Relaxed structures from a DFT study of the etch step (*O)SiF3 + HF(g) → *OH + SiF4(g) (HF breaking the last Si-O back bond; once the site has reacted with 2 HF) on α-cristobalite SiO2(101) with 4.9 F per nm²

They can include metastable forms, forms that only their symmetry keeps from distorting, and reference structures, such as a clean host or a free molecule. Many lattices were held, and may come from another functional. Learned potentials proposed many of the starting structures, and made any amorphous part.

A slab (11 F, 11 H, 56 O and 32 Si atoms), relaxed in r2SCAN+rVV10 with the first 40 atoms held:
110
Lattice="12.8567 0 0 -2.0524 12.6918 0 0 0 25" pbc="T T F"
H 7.08 2.814 6
H 3.353 5.987 6
H -0.375 9.16 6
H 8.755 12.333 6
H 1.73 0.184 6.474
H 10.859 3.357 6.474
H 7.132 6.53 6.474
H 3.405 9.703 6.474
O 5.86 1.102 7.332
O 2.133 4.275 7.332
O 11.262 7.448 7.332
O 7.535 10.621 7.332
Si 6.589 2.542 7.355
Si 2.862 5.715 7.355
Si -0.866 8.888 7.355
Si 8.264 12.061 7.355
Si 2.254 0.295 7.843
O 9.267 0.518 7.774
Si 11.383 3.467 7.843
O 5.539 3.691 7.774
Si 7.656 6.64 7.843
O 1.812 6.864 7.774
Si 3.929 9.813 7.843
O 10.941 10.037 7.774
O 0 2.816 7.898
O 9.129 5.989 7.898
O 5.402 9.162 7.898
O 1.675 12.335 7.898
Si 5.232 0.017 8.345
O 2.383 1.84 8.29
Si 1.505 3.19 8.345
O 11.512 5.013 8.29
Si 10.634 6.363 8.345
O 7.785 8.186 8.29
Si 6.907 9.536 8.345
O 4.058 11.358 8.29
O 7.806 2.577 8.414
O 4.078 5.75 8.414
O 0.351 8.923 8.414
O 9.481 12.096 8.414
Si 9.099 1.714 8.85
Si 5.378 4.89 8.849
Si 1.65 8.065 8.845
Si 10.779 11.237 8.846
O 10.407 2.67 8.869
O 6.682 5.846 8.866
O 2.954 9.021 8.868
O -0.775 12.196 8.869
O 5.243 0.66 9.825
O 1.56 3.852 9.818
O 10.678 6.998 9.831
O 6.906 10.198 9.827
O 8.892 1.104 10.337
O 5.192 4.295 10.339
O 1.463 7.466 10.331
O 10.593 10.626 10.327
O 5.867 8.24 11.196
Si 4.745 0.325 11.322
Si 1.131 3.54 11.339
O 9.528 5.201 11.324
Si 10.202 6.665 11.338
Si 6.441 9.753 11.303
O 1.995 11.559 11.286
O 0.544 2.042 11.365
O 11.192 0.658 11.55
Si 9.693 1.228 11.735
O 7.374 3.756 11.75
O 3.679 1.417 11.836
Si 5.883 4.36 11.805
O 0.022 4.605 11.818
O 3.62 6.943 11.787
Si 2.137 7.583 11.798
O 9.123 7.762 11.815
O -0.132 10.063 11.816
Si -1.607 10.725 11.802
O 5.255 10.743 11.833
H 4.707 12.491 12.085
Si 12.626 0.935 12.227
O 9.761 2.761 12.226
Si 5.134 7.248 12.235
O 6.023 0.394 12.327
O 2.404 3.66 12.324
Si 8.857 4.089 12.281
O 5.967 5.886 12.329
O 11.461 6.737 12.345
O 2.272 9.129 12.255
O 7.67 9.85 12.34
Si 1.361 10.456 12.274
O -1.436 12.265 12.259
O 8.957 0.32 12.848
Si 3.597 2.697 12.819
O 4.985 3.497 12.82
Si -0.126 5.868 12.817
O 1.206 6.77 12.828
Si 8.967 9.018 12.819
O 10.29 9.929 12.816
H 5 10.57 12.751
H 6.567 1.368 13.523
F 5.133 7.972 13.64
F 12.423 1.462 13.698
F 8.827 4.651 13.746
F 1.353 11.044 13.733
F 7.037 1.828 14.206
F 3.295 2.207 14.276
F -0.366 5.354 14.278
F 8.729 8.502 14.278
Si 7.085 12.504 14.36
F 8.383 11.619 14.461
F 5.847 11.59 14.678
F 9.305 0.944 15.415

A slab (11 F, 11 H, 56 O and 32 Si atoms), relaxed in r2SCAN+rVV10 with the first 40 atoms held:
110
Lattice="12.8567 0 0 -2.0524 12.6918 0 0 0 25" pbc="T T F"
H 7.08 2.814 6
H 3.353 5.987 6
H -0.375 9.16 6
H 8.755 12.333 6
H 1.73 0.184 6.474
H 10.859 3.357 6.474
H 7.132 6.53 6.474
H 3.405 9.703 6.474
O 5.86 1.102 7.332
O 2.133 4.275 7.332
O 11.262 7.448 7.332
O 7.535 10.621 7.332
Si 6.589 2.542 7.355
Si 2.862 5.715 7.355
Si -0.866 8.888 7.355
Si 8.264 12.061 7.355
Si 2.254 0.295 7.843
O 9.267 0.518 7.774
Si 11.383 3.467 7.843
O 5.539 3.691 7.774
Si 7.656 6.64 7.843
O 1.812 6.864 7.774
Si 3.929 9.813 7.843
O 10.941 10.037 7.774
O 0 2.816 7.898
O 9.129 5.989 7.898
O 5.402 9.162 7.898
O 1.675 12.335 7.898
Si 5.232 0.017 8.345
O 2.383 1.84 8.29
Si 1.505 3.19 8.345
O 11.512 5.013 8.29
Si 10.634 6.363 8.345
O 7.785 8.186 8.29
Si 6.907 9.536 8.345
O 4.058 11.358 8.29
O 7.806 2.577 8.414
O 4.078 5.75 8.414
O 0.351 8.923 8.414
O 9.481 12.096 8.414
Si 5.378 4.89 8.848
Si 1.65 8.065 8.844
Si 10.779 11.238 8.847
Si 9.102 1.714 8.854
O 10.406 2.673 8.865
O 6.681 5.846 8.866
O 2.956 9.02 8.868
O -0.774 12.194 8.868
O 5.235 0.677 9.815
O 1.549 3.81 9.837
O 10.687 7.013 9.825
O 6.892 10.196 9.829
O 8.91 1.108 10.338
O 5.19 4.294 10.337
O 1.463 7.462 10.328
O 10.582 10.637 10.332
O 5.888 8.233 11.207
O 1.959 11.546 11.214
Si 4.737 0.302 11.305
O 0.312 2.053 11.325
Si 1.041 3.493 11.335
O 9.427 5.272 11.276
Si 10.181 6.697 11.323
Si 6.45 9.752 11.312
Si 9.568 1.265 11.814
O 3.677 1.394 11.828
O 7.33 3.734 11.819
Si 5.84 4.359 11.818
O -0.011 4.627 11.787
O 3.612 6.964 11.805
Si 2.123 7.592 11.799
O 9.129 7.816 11.802
O -0.156 10.093 11.834
Si -1.624 10.763 11.809
O 11.028 0.574 11.851
O 5.268 10.702 11.915
H 4.543 12.207 12.03
O 9.773 2.841 12.147
Si 8.834 4.136 12.246
Si 5.131 7.26 12.247
O 6.015 0.267 12.297
Si 12.527 0.945 12.304
O 5.947 5.884 12.338
O 2.242 9.136 12.252
O 7.679 9.885 12.343
Si 1.351 10.475 12.25
O -1.478 12.308 12.253
O 2.285 3.534 12.365
O 11.42 6.724 12.357
Si 3.551 2.651 12.827
O 4.903 3.52 12.82
Si -0.148 5.869 12.806
O 1.182 6.776 12.82
Si 8.972 9.056 12.818
O 10.287 9.972 12.842
O 8.648 0.551 12.931
H 7.702 0.781 12.922
H 5.311 10.704 12.886
F 8.837 4.685 13.722
F 5.148 7.968 13.658
F 1.38 11.099 13.696
F 12.533 1.518 13.771
F 3.313 2.147 14.292
F -0.373 5.34 14.265
F 8.718 8.542 14.281
F 8.415 11.719 14.615
F 5.933 11.022 14.651
Si 7.092 11.738 15.445
F 8.715 0.497 15.813
F 7.318 10.93 16.759

A slab (11 F, 11 H, 56 O and 32 Si atoms), relaxed in r2SCAN+rVV10 with the first 40 atoms held:
110
Lattice="12.8567 0 0 -2.0524 12.6918 0 0 0 25" pbc="T T F"
H 7.08 2.814 6
H 3.353 5.987 6
H -0.375 9.16 6
H 8.755 12.333 6
H 1.73 0.184 6.474
H 10.859 3.357 6.474
H 7.132 6.53 6.474
H 3.405 9.703 6.474
O 5.86 1.102 7.332
O 2.133 4.275 7.332
O 11.262 7.448 7.332
O 7.535 10.621 7.332
Si 6.589 2.542 7.355
Si 2.862 5.715 7.355
Si -0.866 8.888 7.355
Si 8.264 12.061 7.355
Si 2.254 0.295 7.843
O 9.267 0.518 7.774
Si 11.383 3.467 7.843
O 5.539 3.691 7.774
Si 7.656 6.64 7.843
O 1.812 6.864 7.774
Si 3.929 9.813 7.843
O 10.941 10.037 7.774
O 0 2.816 7.898
O 9.129 5.989 7.898
O 5.402 9.162 7.898
O 1.675 12.335 7.898
Si 5.232 0.017 8.345
O 2.383 1.84 8.29
Si 1.505 3.19 8.345
O 11.512 5.013 8.29
Si 10.634 6.363 8.345
O 7.785 8.186 8.29
Si 6.907 9.536 8.345
O 4.058 11.358 8.29
O 7.806 2.577 8.414
O 4.078 5.75 8.414
O 0.351 8.923 8.414
O 9.481 12.096 8.414
Si 9.099 1.714 8.85
Si 5.377 4.891 8.848
Si 1.651 8.065 8.843
Si 10.78 11.238 8.844
O 10.406 2.669 8.868
O 6.681 5.846 8.866
O 2.955 9.023 8.872
O -0.774 12.196 8.868
O 5.249 0.651 9.831
O 1.553 3.85 9.819
O 10.665 6.998 9.832
O 6.929 10.18 9.828
O 8.887 1.101 10.333
O 5.177 4.296 10.335
O 1.466 7.468 10.332
O 10.599 10.625 10.323
O 5.777 8.285 11.226
Si 4.736 0.371 11.335
Si 1.1 3.588 11.343
Si 10.158 6.712 11.34
Si 6.38 9.789 11.294
O 1.978 11.604 11.335
O 0.473 2.107 11.402
O 9.479 5.25 11.358
O 11.162 0.657 11.595
Si 9.661 1.236 11.744
O 7.353 3.763 11.74
O 5.155 10.781 11.733
O 3.661 1.483 11.786
Si 5.868 4.376 11.799
O 0.021 4.702 11.784
O 3.587 6.937 11.836
Si 2.123 7.613 11.802
O 9.09 7.842 11.775
Si -1.626 10.755 11.805
O -0.153 10.077 11.85
H 4.325 10.313 11.898
Si 12.601 0.959 12.25
O 9.743 2.78 12.205
O 2.304 9.182 12.195
O -1.429 12.305 12.222
H 4.637 12.487 12.248
O 2.368 3.701 12.336
Si 8.83 4.102 12.289
O 5.97 5.908 12.302
Si 5.108 7.253 12.268
O 7.596 9.912 12.342
Si 1.341 10.48 12.295
O 5.977 0.452 12.382
O 11.409 6.791 12.36
O 8.898 0.332 12.843
Si 3.569 2.736 12.805
O 4.954 3.542 12.825
Si -0.161 5.937 12.812
O 1.148 6.877 12.846
Si 8.908 9.085 12.797
O 10.23 10.005 12.813
H 6.579 1.502 13.524
F 12.425 1.437 13.739
F 5.118 7.933 13.689
F 8.79 4.634 13.764
F 1.345 11.008 13.775
F 7.093 2.006 14.139
F 8.68 8.539 14.247
F 3.275 2.207 14.25
F -0.388 5.387 14.261
Si 7.047 12.658 14.4
F 8.255 11.656 14.527
F 5.757 11.938 14.908
F 9.468 1.203 15.275

A slab (11 F, 11 H, 56 O and 32 Si atoms), relaxed in r2SCAN+rVV10 with the first 40 atoms held:
110
Lattice="12.8567 0 0 -2.0524 12.6918 0 0 0 25" pbc="T T F"
H 7.08 2.814 6
H 3.353 5.987 6
H -0.375 9.16 6
H 8.755 12.333 6
H 1.73 0.184 6.474
H 10.859 3.357 6.474
H 7.132 6.53 6.474
H 3.405 9.703 6.474
O 5.86 1.102 7.332
O 2.133 4.275 7.332
O 11.262 7.448 7.332
O 7.535 10.621 7.332
Si 6.589 2.542 7.355
Si 2.862 5.715 7.355
Si -0.866 8.888 7.355
Si 8.264 12.061 7.355
Si 2.254 0.295 7.843
O 9.267 0.518 7.774
Si 11.383 3.467 7.843
O 5.539 3.691 7.774
Si 7.656 6.64 7.843
O 1.812 6.864 7.774
Si 3.929 9.813 7.843
O 10.941 10.037 7.774
O 0 2.816 7.898
O 9.129 5.989 7.898
O 5.402 9.162 7.898
O 1.675 12.335 7.898
Si 5.232 0.017 8.345
O 2.383 1.84 8.29
Si 1.505 3.19 8.345
O 11.512 5.013 8.29
Si 10.634 6.363 8.345
O 7.785 8.186 8.29
Si 6.907 9.536 8.345
O 4.058 11.358 8.29
O 7.806 2.577 8.414
O 4.078 5.75 8.414
O 0.351 8.923 8.414
O 9.481 12.096 8.414
Si 5.377 4.89 8.849
Si 1.65 8.065 8.844
Si 10.78 11.237 8.846
Si 9.099 1.714 8.85
O 10.407 2.669 8.869
O 6.682 5.846 8.866
O 2.954 9.021 8.868
O -0.775 12.195 8.869
O 5.243 0.661 9.825
O 1.558 3.85 9.819
O 10.68 6.999 9.83
O 6.906 10.198 9.827
O 8.892 1.107 10.338
O 5.192 4.294 10.338
O 1.462 7.463 10.33
O 10.592 10.627 10.327
O 5.858 8.244 11.198
Si 4.738 0.329 11.32
Si 1.12 3.543 11.339
O 9.512 5.214 11.321
Si 10.196 6.674 11.336
Si 6.433 9.757 11.302
O 1.987 11.563 11.286
O 0.52 2.05 11.366
O 11.178 0.651 11.578
Si 9.682 1.235 11.741
O 3.67 1.421 11.83
O 7.368 3.754 11.759
Si 5.877 4.361 11.806
O 0.016 4.617 11.812
O 3.614 6.939 11.791
Si 2.133 7.584 11.797
O 9.12 7.778 11.806
O -0.137 10.064 11.82
Si -1.61 10.73 11.804
O 5.245 10.751 11.82
H 4.702 12.507 12.095
Si 12.619 0.938 12.237
O 9.763 2.773 12.218
Si 5.129 7.249 12.236
O 2.274 9.132 12.246
O 6.01 0.401 12.332
O 2.39 3.659 12.327
Si 8.853 4.098 12.279
O 5.965 5.887 12.329
O 11.45 6.741 12.35
O 7.66 9.858 12.341
Si 1.358 10.456 12.272
O -1.436 12.272 12.256
H 4.949 10.551 12.72
Si 3.587 2.699 12.817
O 4.974 3.501 12.819
Si -0.134 5.875 12.816
O 1.196 6.782 12.829
Si 8.959 9.028 12.816
O 10.282 9.942 12.818
O 8.926 0.347 12.855
H 6.534 1.35 13.559
F 5.126 7.974 13.641
F 12.433 1.465 13.709
F 8.825 4.657 13.746
F 1.356 11.038 13.735
F 6.995 1.798 14.256
F 3.288 2.204 14.273
F -0.371 5.357 14.276
F 8.723 8.506 14.274
Si 7.061 12.539 14.37
F 8.355 11.646 14.46
F 5.824 11.634 14.711
F 9.309 0.988 15.411

A slab (11 F, 11 H, 56 O and 32 Si atoms), relaxed in r2SCAN+rVV10 with the first 40 atoms held:
110
Lattice="12.8567 0 0 -2.0524 12.6918 0 0 0 25" pbc="T T F"
H 7.08 2.814 6
H 3.353 5.987 6
H -0.375 9.16 6
H 8.755 12.333 6
H 1.73 0.184 6.474
H 10.859 3.357 6.474
H 7.132 6.53 6.474
H 3.405 9.703 6.474
O 5.86 1.102 7.332
O 2.133 4.275 7.332
O 11.262 7.448 7.332
O 7.535 10.621 7.332
Si 6.589 2.542 7.355
Si 2.862 5.715 7.355
Si -0.866 8.888 7.355
Si 8.264 12.061 7.355
Si 2.254 0.295 7.843
O 9.267 0.518 7.774
Si 11.383 3.467 7.843
O 5.539 3.691 7.774
Si 7.656 6.64 7.843
O 1.812 6.864 7.774
Si 3.929 9.813 7.843
O 10.941 10.037 7.774
O 0 2.816 7.898
O 9.129 5.989 7.898
O 5.402 9.162 7.898
O 1.675 12.335 7.898
Si 5.232 0.017 8.345
O 2.383 1.84 8.29
Si 1.505 3.19 8.345
O 11.512 5.013 8.29
Si 10.634 6.363 8.345
O 7.785 8.186 8.29
Si 6.907 9.536 8.345
O 4.058 11.358 8.29
O 7.806 2.577 8.414
O 4.078 5.75 8.414
O 0.351 8.923 8.414
O 9.481 12.096 8.414
Si 9.099 1.716 8.846
Si 5.377 4.891 8.848
Si 1.651 8.066 8.844
Si 10.78 11.238 8.845
O 10.407 2.669 8.87
O 6.682 5.845 8.866
O 2.956 9.018 8.867
O -0.775 12.195 8.868
O 5.251 0.656 9.826
O 1.55 3.843 9.823
O 10.668 7.003 9.83
O 6.934 10.184 9.826
O 8.887 1.115 10.339
O 5.186 4.295 10.336
O 1.456 7.47 10.33
O 10.587 10.639 10.33
O 5.831 8.279 11.242
Si 4.711 0.368 11.324
O 0.371 2.105 11.347
Si 1.055 3.566 11.331
O 9.42 5.29 11.34
Si 10.151 6.731 11.334
Si 6.394 9.799 11.294
O 1.94 11.605 11.298
O 11.093 0.626 11.722
O 3.599 1.469 11.743
O 5.201 10.831 11.674
Si 9.621 1.276 11.763
O 7.319 3.755 11.824
Si 5.827 4.373 11.821
O -0.021 4.688 11.76
O 3.586 6.964 11.822
Si 2.108 7.616 11.803
O 9.099 7.876 11.766
Si -1.634 10.776 11.812
O -0.172 10.092 11.861
H 6.763 0.148 12.139
O 9.735 2.825 12.195
O 2.25 9.168 12.231
O -1.452 12.327 12.231
Si 12.571 0.971 12.271
Si 8.81 4.143 12.286
O 5.936 5.905 12.326
Si 5.102 7.271 12.267
Si 1.333 10.493 12.285
O 5.904 0.505 12.401
O 2.293 3.643 12.361
O 11.391 6.777 12.365
O 7.6 9.936 12.367
H 4.798 10.698 12.541
Si 3.526 2.692 12.795
O 4.889 3.542 12.823
Si -0.174 5.917 12.799
O 1.147 6.834 12.831
Si 8.914 9.101 12.804
O 10.222 10.036 12.832
O 8.751 0.464 12.871
F 5.106 7.963 13.685
F 12.472 1.502 13.75
F 8.814 4.656 13.773
F 1.345 11.051 13.756
F 3.256 2.145 14.237
F -0.405 5.357 14.245
F 8.687 8.544 14.252
Si 6.807 12.492 14.321
F 5.719 11.375 14.467
F 8.226 11.887 14.575
F 8.592 0.883 15.432
H 7.238 1.353 16.722
F 6.485 1.359 17.257

A slab (7 F, 11 H, 56 O and 31 Si atoms), relaxed in r2SCAN+rVV10 with the first 40 atoms held:
105
Lattice="12.8567 0 0 -2.0524 12.6918 0 0 0 25" pbc="T T F"
H 7.08 2.814 6
H 3.353 5.987 6
H -0.375 9.16 6
H 8.755 12.333 6
H 1.73 0.184 6.474
H 10.859 3.357 6.474
H 7.132 6.53 6.474
H 3.405 9.703 6.474
O 5.86 1.102 7.332
O 2.133 4.275 7.332
O 11.262 7.448 7.332
O 7.535 10.621 7.332
Si 6.589 2.542 7.355
Si 2.862 5.715 7.355
Si -0.866 8.888 7.355
Si 8.264 12.061 7.355
Si 2.254 0.295 7.843
O 9.267 0.518 7.774
Si 11.383 3.467 7.843
O 5.539 3.691 7.774
Si 7.656 6.64 7.843
O 1.812 6.864 7.774
Si 3.929 9.813 7.843
O 10.941 10.037 7.774
O 0 2.816 7.898
O 9.129 5.989 7.898
O 5.402 9.162 7.898
O 1.675 12.335 7.898
Si 5.232 0.017 8.345
O 2.383 1.84 8.29
Si 1.505 3.19 8.345
O 11.512 5.013 8.29
Si 10.634 6.363 8.345
O 7.785 8.186 8.29
Si 6.907 9.536 8.345
O 4.058 11.358 8.29
O 7.806 2.577 8.414
O 4.078 5.75 8.414
O 0.351 8.923 8.414
O 9.481 12.096 8.414
Si 5.378 4.89 8.848
Si 1.65 8.065 8.841
Si 10.779 11.239 8.844
Si 9.103 1.714 8.854
O 10.406 2.674 8.863
O 6.681 5.846 8.867
O 2.957 9.021 8.875
O -0.773 12.193 8.867
O 5.243 0.651 9.829
O 1.543 3.829 9.829
O 10.67 7.015 9.825
O 6.916 10.161 9.838
O 8.91 1.112 10.335
O 5.18 4.292 10.337
O 1.453 7.466 10.327
O 10.584 10.636 10.327
O 5.781 8.244 11.235
Si 4.704 0.331 11.319
O 0.255 2.129 11.329
Si 1.008 3.556 11.327
O 9.317 5.358 11.303
Si 10.105 6.766 11.316
Si 6.339 9.769 11.293
O 1.895 11.583 11.252
O -0.018 4.727 11.748
O 9.085 7.947 11.721
H 4.223 10.205 11.739
O 5.055 10.701 11.692
Si 9.545 1.303 11.819
O 3.631 1.448 11.767
Si 5.81 4.357 11.826
Si 2.079 7.621 11.808
Si -1.678 10.81 11.82
O 11.008 0.613 11.877
O 7.297 3.731 11.852
O 3.547 6.953 11.869
O -0.223 10.099 11.915
O 9.76 2.894 12.1
O 2.248 9.193 12.193
H 4.471 12.245 12.243
O -1.482 12.365 12.205
Si 12.51 0.995 12.302
Si 8.799 4.168 12.254
O 5.914 5.884 12.342
Si 5.077 7.245 12.288
Si 1.292 10.5 12.278
O 5.918 0.313 12.387
O 2.244 3.582 12.367
O 11.326 6.767 12.373
O 7.521 9.942 12.372
Si 3.501 2.674 12.806
O 4.857 3.536 12.826
Si -0.216 5.937 12.795
O 1.081 6.896 12.837
Si 8.861 9.142 12.786
O 10.147 10.108 12.837
O 8.628 0.601 12.933
H 7.698 0.864 12.989
F 8.826 4.681 13.743
F 5.098 7.935 13.705
F 1.36 11.074 13.741
F 12.556 1.54 13.778
F -0.422 5.368 14.241
F 8.661 8.54 14.22
F 3.25 2.132 14.255
